Relaxed crystal structures

HgCd(CN)4 (P-43m), relaxed in r2SCAN:
{"group": "P-43m", "cell": {"a": 6.375}, "sites": [["Hg", "1a", 0, 0, 0], ["Cd", "1b", 0.5, 0.5, 0.5], ["C", "4e", 0.1985, 0.1985, 0.1985], ["N", "4e", 0.3031, 0.3031, 0.3031]]}

HgCdO2 (R-3m), relaxed in PBEsol:
{"group": "R-3m", "cell": {"a": 3.481, "c": 18.574}, "sites": [["Hg", "3a", 0, 0, 0], ["Cd", "3b", 0, 0, 0.5], ["O", "6c", 0, 0, 0.106]]}

HgCdP4N8 (P-4), relaxed in r2SCAN:
{"group": "P-4", "cell": {"a": 4.761, "c": 7.269}, "sites": [["Hg", "1c", 0.5, 0.5, 0], ["Cd", "1b", 0, 0, 0.5], ["P", "1a", 0, 0, 0], ["P", "1d", 0.5, 0.5, 0.5], ["P", "2g", 0, 0.5, 0.2519], ["N", "4h", 0.136, 0.2475, 0.1283], ["N", "4h", 0.6386, 0.7508, 0.6244]]}

HgCdAl4O8 (F-43m), relaxed in r2SCAN:
{"group": "F-43m", "cell": {"a": 8.418}, "sites": [["Cd", "4a", 0, 0, 0], ["Hg", "4c", 0.25, 0.25, 0.25], ["Al", "16e", 0.6255, 0.6255, 0.6255], ["O", "16e", 0.3971, 0.3971, 0.3971], ["O", "16e", 0.8547, 0.8547, 0.8547]]}

HgCdBeP3N7 (R3m), relaxed in r2SCAN:
{"group": "R3m", "cell": {"a": 5.634, "c": 15.635}, "sites": [["Hg", "3a", 0, 0, 0.48], ["Cd", "3a", 0, 0, 0.7337], ["Be", "3a", 0, 0, 0.1302], ["P", "9b", 0.175, 0.825, 0.929], ["N", "3a", 0, 0, -0.0322], ["N", "9b", 0.8413, 0.1587, 0.1607], ["N", "9b", 0.1568, 0.8432, 0.3016]]}

HgCdB4O8 (P-4), relaxed in r2SCAN:
{"group": "P-4", "cell": {"a": 4.497, "c": 6.543}, "sites": [["Hg", "1c", 0.5, 0.5, 0], ["Cd", "1b", 0, 0, 0.5], ["B", "1a", 0, 0, 0], ["B", "1d", 0.5, 0.5, 0.5], ["B", "2g", 0, 0.5, 0.2529], ["O", "4h", 0.1141, 0.245, 0.1308], ["O", "4h", 0.6173, 0.7492, 0.6254]]}

HgCdP4N8 (C2), relaxed in r2SCAN:
{"group": "C2", "cell": {"a": 4.863, "b": 8.285, "c": 7.91, "beta": 94.38}, "sites": [["Hg", "2a", 0, 0.96, 0], ["Cd", "2b", 0, 0.9728, 0.5], ["P", "4c", 0.0218, 0.3009, 0.1929], ["P", "4c", 0.028, 0.6334, 0.3103], ["N", "2a", 0, 0.2311, 0], ["N", "2b", 0, 0.5601, 0.5], ["N", "4c", 0.4238, -0.0127, 0.1831], ["N", "4c", 0.8512, 0.1814, 0.3086], ["N", "4c", 0.8496, 0.7983, 0.2663]]}
